Relaxed structures from a DFT study of these cases:
- bis(tert-butylimido)bis(dimethylamido)molybdenum adsorbed on a full inhibitor layer of (dimethylamino)trimethylsilane (bound by SiMe3(NMe2) → SiC5H14N* + ½ H2; 2.0 per nm²) on bare W(110)
- the reaction [C5H14NSi]* + Mo(NtBu)2(NMe2)2 → NMe2* + [C5H14NSi]Mo(NtBu)2(NMe2)* (Mo(NtBu)2(NMe2)2 = bis(tert-butylimido)bis(dimethylamido)molybdenum) at a full inhibitor layer of (dimethylamino)trimethylsilane (bound by SiMe3(NMe2) → SiC5H14N* + ½ H2; 2.0 per nm²) on bare W(110)
- the reaction Mo(NtBu)2(NMe2)2 → Mo(NtBu)2(NMe2)* + NMe2* (Mo(NtBu)2(NMe2)2 = bis(tert-butylimido)bis(dimethylamido)molybdenum) at a full inhibitor layer of (dimethylamino)trimethylsilane (bound by SiMe3(NMe2) → SiC5H14N* + ½ H2; 2.0 per nm²) on bare W(110)
- the reaction Mo(NtBu)2(NMe2)2 → Mo(NtBu)(NMe2)2* + NtBu* (Mo(NtBu)2(NMe2)2 = bis(tert-butylimido)bis(dimethylamido)molybdenum) at a full inhibitor layer of (dimethylamino)trimethylsilane (bound by SiMe3(NMe2) → SiC5H14N* + ½ H2; 2.0 per nm²) on bare W(110)
- bis(tert-butylimido)bis(dimethylamido)molybdenum adsorbed on a full inhibitor layer of (dimethylamino)trimethylsilane (bound by SiMe3(NMe2) → SiC5H14N* + ½ H2; 2.0 per nm²), less one molecule per cell, on bare W(110)
- the reaction Mo(NtBu)2(NMe2)2 → Mo(NtBu)2(NMe2)* + NMe2* (Mo(NtBu)2(NMe2)2 = bis(tert-butylimido)bis(dimethylamido)molybdenum) at a full inhibitor layer of (dimethylamino)trimethylsilane (bound by SiMe3(NMe2) → SiC5H14N* + ½ H2; 2.0 per nm²), less one molecule per cell, on bare W(110)

They can include metastable forms and reference structures, such as a clean host or a free molecule. Learned potentials proposed many of the starting structures, and made any amorphous part.

A slab (C10H28N2Si2W84), relaxed in r2SCAN+rVV10 with the first 42 atoms held:
126
Lattice="12.9382 0 0 -5.9863 11.47 0 0 0 25" pbc="T T F"
W 3.862 0.273 6
W 11.586 0.819 6
W 6.373 1.365 6
W 1.159 1.912 6
W 8.883 2.458 6
W 3.669 3.004 6
W -1.545 3.55 6
W 6.179 4.096 6
W 0.965 4.643 6
W 8.69 5.189 6
W 3.476 5.735 6
W -1.738 6.281 6
W 5.986 6.827 6
W 0.772 7.374 6
W 8.497 7.92 6
W 3.283 8.466 6
W -1.931 9.012 6
W 5.793 9.558 6
W 0.579 10.104 6
W -4.635 10.651 6
W 3.09 11.197 6
W 0 0 8.235
W 7.724 0.546 8.235
W 2.51 1.092 8.235
W 10.235 1.639 8.235
W 5.021 2.185 8.235
W -0.193 2.731 8.235
W 7.531 3.277 8.235
W 2.317 3.823 8.235
W 10.042 4.37 8.235
W 4.828 4.916 8.235
W -0.386 5.462 8.235
W 7.338 6.008 8.235
W 2.124 6.554 8.235
W -3.09 7.101 8.235
W 4.635 7.647 8.235
W -0.579 8.193 8.235
W 7.145 8.739 8.235
W 1.931 9.285 8.235
W -3.283 9.832 8.235
W 4.441 10.378 8.235
W -0.772 10.924 8.235
W 3.864 0.271 10.476
W 11.588 0.816 10.479
W 6.367 1.376 10.457
W 1.167 1.913 10.475
W 8.882 2.462 10.476
W 3.671 3.002 10.469
W -1.541 3.556 10.467
W 6.182 4.115 10.477
W 0.964 4.641 10.473
W 8.684 5.185 10.484
W 3.473 5.732 10.472
W -1.744 6.272 10.473
W 5.983 6.83 10.473
W 0.774 7.376 10.476
W 8.488 7.905 10.478
W 3.286 8.472 10.477
W -1.931 9.015 10.47
W 5.805 9.559 10.459
W 0.582 10.108 10.481
W -4.63 10.655 10.472
W 3.088 11.191 10.466
W 0.001 0.014 12.642
W 7.753 0.513 12.649
W 2.511 1.099 12.64
W 10.288 1.66 12.609
W 5.04 2.173 12.618
W -0.178 2.74 12.641
W 7.561 3.216 12.645
W 2.317 3.819 12.636
W 4.817 4.91 12.619
W -0.39 5.448 12.63
W 2.126 6.558 12.633
W -3.1 7.088 12.614
W 4.61 7.647 12.607
W -0.579 8.189 12.646
W 7.121 8.757 12.617
W -3.293 9.83 12.621
W -0.78 10.915 12.644
W 10.021 4.384 12.708
W 1.926 9.271 12.691
W 4.435 10.393 12.667
W 7.33 6.038 12.757
C 2.692 10.513 14.372
H 8.294 0.113 14.588
H 7.96 3.116 14.645
C 9.004 3.592 14.564
H 3.818 10.661 14.603
H 9.592 2.803 15.065
N 7.273 5.937 15.135
H -0.65 8.303 15.083
H -0.756 10.799 15.062
H 5.162 5.767 15.151
H 6.018 4.221 15.33
H -2.66 6.982 15.288
H 6.359 7.824 15.391
H 8.126 7.872 15.399
C 6.031 5.274 15.612
Si 8.74 5.023 15.736
H 2.727 7.338 15.718
C 7.26 7.301 15.728
C -2.796 6.207 16.049
H -1.857 5.646 16.086
C -0.205 8.378 16.107
Si 2.218 9.763 16.068
C -0.338 10.758 16.101
H 0.436 7.509 16.244
H 4.143 8.272 16.182
H 6.184 0.223 16.267
N 0.51 9.611 16.287
C 3.074 8.14 16.372
H 5.932 5.364 16.7
H 7.245 7.248 16.826
H -1.051 8.321 16.802
H -1.208 10.721 16.767
H -2.942 6.699 17.016
H 8.383 0.544 17.143
H 3.932 11.156 17.183
C 2.852 11.031 17.294
H 7.563 3.52 17.374
C 8.326 4.3 17.42
H 2.952 7.831 17.414
H 9.236 3.845 17.824
H 7.998 5.056 18.139
H 2.648 10.722 18.321

A slab (C10H28N2Si2W84), relaxed in r2SCAN+rVV10 with the first 42 atoms held:
126
Lattice="12.9382 0 0 -5.9863 11.47 0 0 0 25" pbc="T T F"
W 3.862 0.273 6
W 11.586 0.819 6
W 6.373 1.365 6
W 1.159 1.912 6
W 8.883 2.458 6
W 3.669 3.004 6
W -1.545 3.55 6
W 6.179 4.096 6
W 0.965 4.643 6
W 8.69 5.189 6
W 3.476 5.735 6
W -1.738 6.281 6
W 5.986 6.827 6
W 0.772 7.374 6
W 8.497 7.92 6
W 3.283 8.466 6
W -1.931 9.012 6
W 5.793 9.558 6
W 0.579 10.104 6
W -4.635 10.651 6
W 3.09 11.197 6
W 0 0 8.235
W 7.724 0.546 8.235
W 2.51 1.092 8.235
W 10.235 1.639 8.235
W 5.021 2.185 8.235
W -0.193 2.731 8.235
W 7.531 3.277 8.235
W 2.317 3.823 8.235
W 10.042 4.37 8.235
W 4.828 4.916 8.235
W -0.386 5.462 8.235
W 7.338 6.008 8.235
W 2.124 6.554 8.235
W -3.09 7.101 8.235
W 4.635 7.647 8.235
W -0.579 8.193 8.235
W 7.145 8.739 8.235
W 1.931 9.285 8.235
W -3.283 9.832 8.235
W 4.441 10.378 8.235
W -0.772 10.924 8.235
W 3.865 0.27 10.475
W 11.588 0.816 10.479
W 6.367 1.377 10.457
W 1.167 1.913 10.475
W 8.882 2.462 10.476
W 3.671 3.001 10.47
W -1.541 3.556 10.466
W 6.182 4.115 10.477
W 0.963 4.641 10.473
W 8.685 5.185 10.485
W 3.474 5.732 10.472
W -1.744 6.272 10.473
W 5.983 6.829 10.473
W 0.774 7.376 10.477
W 8.488 7.905 10.478
W 3.286 8.472 10.477
W -1.931 9.015 10.469
W 5.805 9.558 10.459
W 0.583 10.108 10.481
W -4.631 10.655 10.471
W 3.088 11.191 10.467
W 0.001 0.014 12.642
W 7.752 0.514 12.649
W 2.511 1.098 12.642
W 10.288 1.659 12.609
W 5.04 2.174 12.618
W -0.178 2.74 12.642
W 7.561 3.217 12.647
W 2.317 3.818 12.636
W 4.817 4.91 12.619
W -0.39 5.447 12.629
W 2.126 6.558 12.632
W -3.1 7.089 12.614
W 4.609 7.647 12.608
W -0.579 8.189 12.646
W 7.121 8.757 12.617
W -3.293 9.83 12.62
W -0.78 10.916 12.641
W 10.021 4.384 12.708
W 1.926 9.271 12.693
W 4.435 10.393 12.667
W 7.33 6.039 12.756
C 2.692 10.516 14.371
H 8.297 0.118 14.585
H 7.958 3.125 14.649
C 9.002 3.599 14.566
H 3.819 10.661 14.602
H 9.59 2.811 15.068
N 7.274 5.945 15.134
H -0.67 8.331 15.104
H -0.782 10.821 15.108
H 5.163 5.774 15.152
H 6.02 4.228 15.332
H -2.657 6.993 15.279
H 6.358 7.831 15.386
H 8.126 7.881 15.395
C 6.033 5.282 15.612
Si 8.742 5.033 15.735
H 2.722 7.348 15.72
C 7.259 7.31 15.724
C -2.793 6.219 16.041
H -1.854 5.659 16.079
C -0.208 8.398 16.12
Si 2.219 9.774 16.071
C -0.335 10.78 16.131
H 0.432 7.526 16.242
H 4.141 8.278 16.18
H 6.198 0.243 16.279
N 0.513 9.628 16.296
C 3.072 8.149 16.373
H 5.935 5.372 16.7
H 7.243 7.259 16.822
H -1.041 8.337 16.83
H -1.183 10.75 16.825
H -2.94 6.714 17.007
H 8.396 0.558 17.139
H 3.941 11.164 17.181
C 2.86 11.043 17.292
H 7.568 3.535 17.378
C 8.331 4.314 17.422
H 2.952 7.84 17.416
H 9.24 3.86 17.826
H 8.004 5.072 18.139
H 2.655 10.738 18.321

A slab (C22H58MoN6Si2W84), relaxed in r2SCAN+rVV10 with the first 42 atoms held:
173
Lattice="12.9382 0 0 -5.9863 11.47 0 0 0 27.5" pbc="T T F"
W 3.862 0.273 6
W 11.586 0.819 6
W 6.373 1.365 6
W 1.159 1.912 6
W 8.883 2.458 6
W 3.669 3.004 6
W -1.545 3.55 6
W 6.179 4.096 6
W 0.965 4.643 6
W 8.69 5.189 6
W 3.476 5.735 6
W -1.738 6.281 6
W 5.986 6.827 6
W 0.772 7.374 6
W 8.497 7.92 6
W 3.283 8.466 6
W -1.931 9.012 6
W 5.793 9.558 6
W 0.579 10.104 6
W -4.635 10.651 6
W 3.09 11.197 6
W 0 0 8.235
W 7.724 0.546 8.235
W 2.51 1.092 8.235
W 10.235 1.639 8.235
W 5.021 2.185 8.235
W -0.193 2.731 8.235
W 7.531 3.277 8.235
W 2.317 3.823 8.235
W 10.042 4.37 8.235
W 4.828 4.916 8.235
W -0.386 5.462 8.235
W 7.338 6.008 8.235
W 2.124 6.554 8.235
W -3.09 7.101 8.235
W 4.635 7.647 8.235
W -0.579 8.193 8.235
W 7.145 8.739 8.235
W 1.931 9.285 8.235
W -3.283 9.832 8.235
W 4.441 10.378 8.235
W -0.772 10.924 8.235
W -1.555 3.555 10.438
W 3.865 0.272 10.465
W 11.598 0.809 10.499
W 6.374 1.377 10.466
W 1.177 1.918 10.492
W 8.877 2.467 10.473
W 3.66 2.98 10.489
W 6.182 4.114 10.478
W 0.958 4.632 10.474
W 8.679 5.188 10.484
W 3.465 5.717 10.475
W -1.744 6.273 10.477
W 5.979 6.833 10.457
W 0.774 7.371 10.464
W 8.489 7.912 10.47
W 3.291 8.476 10.468
W -1.929 9.009 10.463
W 5.805 9.574 10.479
W 0.581 10.098 10.465
W -4.61 10.68 10.482
W 3.088 11.185 10.484
W 10.247 1.679 12.556
W 5.06 2.196 12.601
W 4.832 4.918 12.612
W -0.412 5.441 12.593
W 2.137 6.587 12.606
W -3.099 7.087 12.613
W 4.63 7.665 12.593
W 7.134 8.745 12.582
W -3.306 9.806 12.612
W -0.784 10.933 12.57
W 12.885 0.099 12.747
W 7.739 0.504 12.653
W -0.182 2.765 12.684
W 7.564 3.231 12.663
W 10.012 4.387 12.724
W 7.339 6.049 12.723
W -0.574 8.197 12.659
W 1.934 9.256 12.651
W 2.566 1.049 12.843
W 2.295 3.864 12.773
W 4.475 10.335 12.781
H 9.882 1.183 14.474
C 2.459 10.314 14.521
N 5.556 11.255 14.467
C 8.956 3.756 14.643
H -0.296 9.145 14.588
H 7.96 3.189 14.704
H 3.552 10.425 14.749
H 2.039 11.353 14.736
H -0.997 11.031 14.793
N 2.572 0.976 14.884
H 5.156 5.777 14.888
Mo 1.163 2.283 15.001
N 2.086 4.143 14.98
H 0.214 5.142 15.008
H -0.505 7.383 14.997
C 10.787 0.881 15.079
H 9.606 3.033 15.143
N 7.22 6.037 15.089
H -3.155 9.74 15.101
H 1.652 6.212 15.212
H 6.841 9.768 15.171
H 11.409 1.733 15.346
H 6.047 4.278 15.272
H -2.91 7.175 15.257
H 6.191 7.842 15.307
H 7.959 8.004 15.309
C -0.425 8.407 15.417
H 5.207 1.164 15.534
H 3.991 3.437 15.545
C 1.215 5.227 15.45
C 5.986 5.345 15.481
H 3.919 7.778 15.527
C 6.152 10.504 15.571
C 4.777 0.171 15.687
C 7.123 7.395 15.654
Si 8.643 5.171 15.783
C 3.235 4.137 15.896
H 3.652 5.144 15.935
H -1.383 8.636 15.881
C 3.278 0.233 15.954
H 10.262 0.522 15.977
H -1.966 5.918 16.023
C -2.937 6.413 16.046
C -3.289 10.296 16.044
Si 2.158 9.397 16.161
H 5.388 10.002 16.179
H 6.71 11.191 16.214
N 0.655 8.558 16.34
H -4.352 10.342 16.265
H 1.094 5.163 16.54
H 5.75 5.507 16.541
C 3.517 8.139 16.481
H -0.694 11.146 16.516
N 0.292 2.332 16.565
H 7.111 7.372 16.755
H -2.795 9.729 16.837
H 2.912 3.867 16.908
H -3.048 6.924 17.009
H 3.095 7.274 17
H 10.607 2.865 17.145
H 4.34 8.519 17.088
H 7.632 0.103 17.284
C 3.104 0.885 17.33
H -1.341 4.323 17.303
H 3.545 1.881 17.353
H 7.43 3.732 17.45
C 8.108 4.587 17.493
H 0.06 6.898 17.504
C 2.249 10.694 17.528
H 2.048 0.971 17.57
C 0.355 7.949 17.622
H 3.275 11.033 17.697
C -1.576 3.36 17.758
H 11.501 0.641 17.888
C -0.314 2.505 17.863
H 3.598 0.274 18.089
H 8.981 4.286 18.073
H 7.612 5.383 18.056
H -0.472 8.465 18.132
H 1.222 7.975 18.284
H 0.928 4.209 18.404
C 12.256 1.15 18.486
H 1.884 10.298 18.48
H 0.192 0.501 18.564
H 10.938 3.536 18.75
C 0.681 3.22 18.794
H 1.605 2.65 18.895
H 11.849 1.299 19.49
H 0.24 3.345 19.786
